Relaxed structures: amorphous Al51Si49 oxide

A learned potential made each cell by melting and quenching, and set its density. DFT then relaxed only the atoms.

A cell of the glass (Al14O49Si14), relaxed in r2SCAN:
77
Lattice="10.1098 0 0 0 10.1098 0 0 0 10.1098" pbc="T T T"
O 4.754 1.87 0.369
O 8.072 5.156 0.399
Si 0.522 10.068 0.423
Si 5.735 8.898 0.599
O 4.185 9.284 0.688
O 1.812 0.824 0.761
Si 8.681 2.3 0.861
O 9.33 0.818 1.025
Si 9.619 5.002 1.018
Al 3.467 0.688 1.081
O 6.09 7.441 1.219
O 0.413 8.639 1.221
Al 6.552 4.385 1.424
O 7.205 2.643 1.585
O 9.633 3.467 1.556
O 6.495 10.015 1.649
Al 5.71 1.62 2.044
O 4.977 3.949 2.099
O 9.835 6.169 2.128
Si 9.946 7.759 2.42
Al 3.421 4.567 2.486
O 3.989 1.326 2.663
O 2.821 6.134 2.72
Al 6.9 7.155 2.697
O 8.388 8.224 2.723
O 7.009 5.413 2.878
Al 7.33 9.7 3.402
O 2.494 3.556 3.576
O 6.461 1.165 3.695
O 0.789 8.042 3.757
O 1.569 0.703 3.971
O 6.271 8.299 3.994
Al 2.911 1.785 4.109
Al 2.433 7.108 4.073
Al 6.592 5.012 4.623
O 3.654 8.154 4.718
Al 0.48 9.728 4.658
O 8.698 10.004 4.704
O 5.262 6.097 4.893
O 6.26 3.382 5.048
Si 5.964 1.819 5.126
Al 1.684 4.095 5.126
Si 5.14 7.689 5.129
O 4.375 1.491 5.353
O 7.96 5.729 5.415
O 2.05 5.953 5.473
O 0.004 4.159 5.554
O 2.313 2.67 5.854
O 6.77 0.96 6.214
Si 8.25 0.267 6.34
Si 9.143 5.189 6.317
O 0.57 9.383 6.318
O 5.576 8.165 6.617
O 9.188 1.413 6.928
Al 3.372 1.785 6.903
Si 1.58 6.437 7.037
O 10.068 6.355 6.997
O 7.975 9.011 7.18
O 2.701 0.347 7.58
O 8.499 4.328 7.627
O 2.084 7.845 7.613
Si 1.497 9.402 7.629
Si 6.716 8.158 7.804
O 2.232 5.265 7.945
Al 9.405 2.725 8.005
O 4.296 2.763 8.015
O 7.052 6.627 8.2
O 0.933 3.059 8.545
Al 7.334 5.065 8.847
O 0.549 9.668 8.959
Si 1.739 4.298 9.149
O 6.251 8.948 9.16
O 8.424 2.552 9.427
Si 4.534 3.196 9.525
O 5.879 4.22 9.681
O 3.103 3.941 10.057
O 0.718 5.182 10.079

A cell of the glass (Al14O49Si14), relaxed in r2SCAN:
77
Lattice="10.1098 0 0 0 10.1098 0 0 0 10.1098" pbc="T T T"
O 4.617 9.111 0.12
Al 5.109 0.651 0.247
O 8.163 5.023 0.155
Si 7.073 3.869 0.437
O 6.777 7.398 0.472
O 1.281 8.201 0.498
Al 2.706 2.882 0.636
Al 2.591 6.071 0.841
Si 5.287 7.903 0.912
O 4.308 6.585 1.025
O 7.776 2.538 1.134
O 3.216 4.46 1.172
Al 9.3 1.554 1.275
O 6.113 4.416 1.547
O 5.39 1.335 1.902
Al 4.7 5.054 2.196
Si 1.332 8.088 2.204
O 8.349 0.376 2.257
O 2.646 2.254 2.314
O 0.158 2.584 2.262
O 1.778 6.533 2.277
O 5.43 8.446 2.418
Al 7.029 1.541 2.479
O 2.488 9.057 2.769
O 10.036 8.422 2.873
Al 4.258 2.037 3.17
Si 1.323 2.673 3.351
O 4.624 3.73 3.513
Al 8.708 9.248 3.545
O 5.358 6.138 3.681
Si 5.84 7.75 3.808
O 7.347 8.259 4.024
O 1.435 4.144 4.058
O 7.068 1.786 4.168
Al 3.172 9.588 4.265
O 4.082 0.899 4.374
O 1.378 1.557 4.461
O 4.64 8.434 4.807
Al 4.979 4.76 4.918
O 9.162 0.245 4.997
Si 1.894 5.065 5.332
Si 8.132 1.563 5.356
O 1.476 6.603 5.363
O 9.094 2.824 5.527
O 3.441 4.911 5.631
O 1.939 9.356 5.576
Al 0.764 0.597 5.74
O 6.232 7.148 6.15
O 6.165 4.599 6.155
Si 4.985 8.161 6.445
O 8.569 5.525 6.526
Al 1.985 7.834 6.494
O 7.425 1.149 6.746
Al 9.418 4.028 6.726
O 1.139 4.443 6.762
Si 7.011 5.818 6.782
O 3.64 7.604 7.061
O 5.492 9.522 7.096
O 0.767 1.225 7.362
O 5.005 2.015 7.416
Si 6.114 0.81 7.61
O 0.984 8.016 7.888
O 9.366 3.223 8.271
Al 2.007 4.482 8.338
O 3.712 4.21 8.396
O 6.873 6.204 8.354
Si 4.766 3.039 8.64
Si 0.281 2.043 8.654
O 6.393 0.742 9.194
O 6.197 3.521 9.223
Si 0.673 7.424 9.311
O 1.55 3.025 9.356
O 1.611 5.939 9.407
O 9.196 7.2 9.476
Si 7.763 6.484 9.668
O 9.978 1.115 9.889
O 4.044 2.06 9.869

A cell of the glass (Al16O52Si14), relaxed in r2SCAN:
82
Lattice="10.2936 0 0 0 10.2936 0 0 0 10.2936" pbc="T T T"
O 7.025 1.045 0.004
Si 2.839 7.121 0.148
O 4.346 0.799 0.276
O 8.677 3.368 0.29
Al 8.53 1.647 0.474
O 2.774 8.675 0.49
O 6.574 5.761 0.943
O 9.828 8.461 0.876
Si 5.768 0.973 0.981
Al 8.196 4.927 1.014
Al 3.113 10.25 1.081
Al 0.131 10.224 1.249
O 1.385 3.956 1.312
O 1.618 0.912 1.373
O 3.067 6.059 1.389
O 5.768 2.359 1.861
O 0.732 6.54 1.929
O 6.024 10.006 1.998
O 9.174 1.015 2.127
Si 1.8 5.306 2.103
Al 1.686 2.502 2.224
Si 10.267 7.843 2.391
O 8.928 4.96 2.552
O 5.179 7.612 2.594
Al 5.791 6.009 2.73
O 3.272 2.437 2.84
O 0.762 9.214 2.812
O 3.56 9.782 2.766
Si 4.763 2.955 3.002
O 4.963 4.529 3.046
Si 5.11 9.141 3.029
O 9.179 7.447 3.491
O 0.397 2.502 3.62
Si 9.258 1.626 3.682
O 1.802 4.914 3.659
Si 8.61 5.915 3.794
Al 2.222 9.379 3.903
O 8.152 2.721 4.03
O 7.048 6.064 3.95
O 5.314 2.242 4.423
O 2.732 7.847 4.457
O 5.448 9.547 4.539
Al 0.662 4.081 4.636
O 9.082 0.408 4.763
Al 6.84 2.808 5.131
O 9.542 5.28 5.058
O 1.953 0.194 5.182
Al 5.248 0.695 5.44
O 6.913 1.21 6.024
O 6.534 4.238 5.991
Si 2.511 7.479 6.014
O 0.941 7.11 6.123
Si 8.313 0.334 6.233
O 1.248 3.527 6.151
O 3.52 6.335 6.528
O 4.065 0.781 6.64
Si 2.617 0.063 6.676
Al 9.878 6.287 6.666
O 7.839 9.123 6.709
O 7.93 6.433 6.919
O 2.815 8.765 6.972
O 9.194 1.034 7.333
Si 7.051 4.975 7.278
Si 1.359 3.969 7.677
Si 7.937 7.92 7.789
O 1.71 0.653 7.866
O 0.186 5.156 7.871
Al 3.922 5.608 7.998
O 8.042 4.082 8.109
O 5.765 5.417 8.23
O 9.495 7.767 8.237
O 2.8 4.318 8.26
Al 0.217 1.204 8.427
O 0.464 2.971 8.696
O 6.891 7.783 8.983
Al 9.445 4.21 9.117
O 4.163 6.702 9.499
O 1.52 6.804 9.592
Al 5.945 6.516 9.721
Al 10.152 7.2 9.795
O 9.848 0.708 10.013
O 9.178 5.756 10.094

A cell of the glass (Al14O49Si14), relaxed in r2SCAN:
77
Lattice="10.1098 0 0 0 10.1098 0 0 0 10.1098" pbc="T T T"
O 3.068 3.102 0.221
Al 6.21 7.446 0.162
O 4.836 8.627 0.335
O 5.409 1.31 0.449
O 5.519 3.985 0.399
O 10.059 9.33 0.384
Si 9.494 3.079 0.606
O 2.633 0.366 0.797
Al 6.395 2.668 1.166
O 8.105 2.579 1.254
Al 3.849 1.547 1.501
Si 2.224 3.794 1.53
O 0.642 3.496 1.609
Al 3.506 8.982 1.638
O 2.535 5.336 1.653
O 6.53 6.651 1.747
O 1.92 8.107 2.038
Al 0.212 8.575 2.057
O 9.336 7.244 2.519
O 4.299 0.153 2.637
O 3.116 2.899 2.622
O 4.118 7.537 2.742
O 5.536 2.378 2.775
Al 2.504 6.6 2.811
O 10.046 10.024 2.902
O 7.362 0.345 2.977
Si 5.459 6.702 3.042
Al 7.961 6.467 3.059
O 4.952 5.255 3.398
Al 5.757 0.667 3.497
Al 4.533 3.601 3.713
Si 8.802 0.41 3.762
O 7.736 5.013 3.992
O 6.613 7.439 4.004
O 9.196 1.937 4.203
O 1.973 5.898 4.291
O 5.827 3.317 5.132
O 8.55 9.569 5.057
O 3.405 3.832 5.174
O 5.812 9.925 5.153
Si 7.146 4.317 5.336
Al 7.11 8.668 5.296
O 0.755 3.733 5.385
Si 2.031 4.743 5.396
Si 9.633 2.679 5.561
O 4.094 1.424 6.083
O 8.313 3.472 6.067
O 0.877 9.066 6.232
Al 4.507 3.054 6.385
O 6.473 5.34 6.408
Si 4.794 0.051 6.495
O 3.774 8.943 6.504
O 9.998 1.542 6.664
O 2.306 5.381 6.848
O 7.145 7.823 6.768
Si 0.165 0.044 7.163
Al 2.262 8.825 7.274
Si 7.135 6.388 7.461
O 8.656 5.781 7.669
O 5.597 0.121 7.899
O 4.595 3.327 8.06
O 9.066 9.552 8.102
O 1.482 0.119 8.269
Si 2.305 5.974 8.354
O 2.288 7.556 8.413
O 6.373 6.472 8.88
O 0.923 5.431 8.995
Si 9.452 5.691 9.069
O 3.576 5.416 9.192
Si 4.279 3.982 9.479
Si 8.875 8.765 9.491
Al 5.732 9.987 9.591
O 9.098 7.173 9.688
O 0.095 1.931 9.835
O 7.283 8.968 9.948
Al 1.128 0.551 9.957
O 8.97 4.46 9.985

A cell of the glass (Al14O49Si14), relaxed in r2SCAN:
77
Lattice="10.1098 0 0 0 10.1098 0 0 0 10.1098" pbc="T T T"
Al 2.913 6.786 0
O 6.607 1.332 0.476
O 2.559 5.101 0.54
O 9.415 1.428 0.749
O 9.859 6.535 0.783
Si 6.011 7.089 0.879
Si 0.542 0.36 0.971
O 6.289 8.669 1.045
O 4.356 7.021 1.052
O 4.398 3.421 1.446
O 2.076 7.691 1.388
O 9.957 9.093 1.488
Al 5.792 2.432 1.699
Si 0.444 7.618 1.722
Al 2.962 2.006 1.808
O 1.663 0.84 2.013
O 6.605 6.123 2.016
Al 3.331 4.648 2.092
O 7.055 3.45 2.282
O 4.528 1.193 2.381
Al 3.479 7.462 2.596
O 2.312 3.356 2.817
Si 7.131 4.914 2.956
O 3.351 5.893 3.252
O 0.374 7.194 3.287
O 4.18 8.816 3.338
O 8.616 5.336 3.43
Si 4.651 0.178 3.712
O 6.254 0.375 4.001
Si 9.806 6.053 4.228
O 6.224 4.86 4.303
Al 1.705 3.598 4.424
O 8.582 1.6 4.648
O 0.69 4.916 4.73
O 3.781 0.753 4.921
O 1.171 1.977 5.026
Si 7.091 1.174 5.131
O 9.294 6.95 5.54
O 6.31 2.521 5.554
Si 9.829 1.537 5.711
O 3.037 3.395 5.651
Si 6.423 4.13 5.73
Al 2.726 1.585 5.959
O 10.047 10.104 6.031
O 7.192 0.187 6.403
O 7.807 4.585 6.439
Al 10.029 8.449 6.378
O 2.904 5.908 6.46
O 5.191 4.542 6.676
O 6.436 7.027 6.724
O 1.585 8.129 6.711
Si 3.607 4.474 6.756
Al 8.045 6.43 6.848
O 9.629 2.552 6.921
Si 2.442 7.058 7.481
O 8.637 8.302 7.507
O 2.683 1.146 7.619
Si 7.6 9.538 7.748
Al 9 3.844 7.924
O 8.997 5.701 8.145
Al 5.602 7.391 8.145
O 3.215 4.018 8.204
O 3.786 7.393 8.435
O 6.171 9.117 8.481
O 8.259 0.413 8.824
O 1.572 6.644 8.835
O 0.453 4.098 9.114
Si 2.684 0.822 9.189
O 8.013 3.055 9.152
Al 0.068 5.806 9.385
Al 2.127 3.821 9.481
O 6.253 6.548 9.508
O 1.32 0.036 9.644
O 4.035 0.145 9.764
Si 8.146 1.65 9.865
O 2.555 2.228 10.107
Al 5.708 9.899 10.082

A cell of the glass (Al16O52Si14), relaxed in r2SCAN:
82
Lattice="10.2936 0 0 0 10.2936 0 0 0 10.2936" pbc="T T T"
O 3.75 2.936 0.008
Al 4.96 9.61 0.073
Si 8.504 5.956 0.254
O 2.456 6.155 0.456
Al 5.044 1.977 0.67
O 9.907 5.452 0.762
O 6.176 8.716 0.767
Si 0.123 10.225 0.811
O 6.207 3.465 0.868
O 8.828 10.124 1.033
O 7.121 5.893 1.097
O 4.15 0.462 1.182
O 0.888 1.277 1.25
Al 7.814 8.701 1.165
Al 1.211 5.57 1.467
O 0.749 8.935 1.7
O 5.424 2.081 2.587
Al 1.188 2.354 2.567
Si 6.291 3.483 2.554
O 1.385 4.166 2.608
O 8.017 8.034 2.76
Al 4.142 0.841 2.932
O 1.107 6.593 2.979
O 7.757 3.45 3.182
O 5.426 4.705 3.155
Si 0.958 8.242 3.155
O 2.769 1.933 3.407
O 10.088 2.177 3.569
O 4.311 7.106 3.767
O 2.291 8.772 3.869
O 4.621 9.803 3.876
Si 8.998 3.116 4.232
Al 1.249 5.19 4.225
Si 4.658 5.621 4.258
Si 8.445 8.33 4.252
O 10.076 8.48 4.253
Si 3.81 8.54 4.432
O 3.252 4.772 4.529
O 9.763 4.559 4.657
Al 3.124 2.956 4.844
O 7.808 9.596 5.006
O 8.13 6.916 5.187
O 4.47 2.122 5.54
O 8.341 2.357 5.503
O 5.633 5.749 5.572
O 0.95 6.243 5.725
O 1.686 3.229 5.795
Al 8.158 0.686 5.979
O 3.843 8.399 6.017
Al 9.583 5.663 6.154
Si 6.992 6.287 6.254
O 7.932 4.974 6.686
O 9.516 0.257 6.989
Si 4.871 1.558 6.994
Al 1.087 7.498 7.039
O 6.491 1.006 7.055
O 1.506 9.317 7.275
Si 1.271 3.239 7.357
O 10.146 4.096 7.496
O 6.88 7.248 7.522
O 9.661 7.207 7.458
O 3.979 0.382 7.595
Al 3.351 8.985 7.592
Si 0.521 0.221 7.922
O 1.159 1.729 7.924
O 4.881 2.928 7.945
Al 8.447 3.807 8.011
O 2.51 7.127 7.954
O 2.438 4.015 8.22
Al 8.254 8.033 8.326
Si 7.148 0.871 8.645
O 7.737 9.685 8.639
O 8.018 2.239 8.652
Si 3.862 3.742 8.938
O 7.874 4.929 9.316
O 4.663 5.229 9.308
O 4.004 8.53 9.306
Al 3.326 6.812 9.448
O 0.379 10.024 9.473
O 5.906 0.904 9.738
O 8.541 7.532 10.052
Al 6.233 4.966 10.218
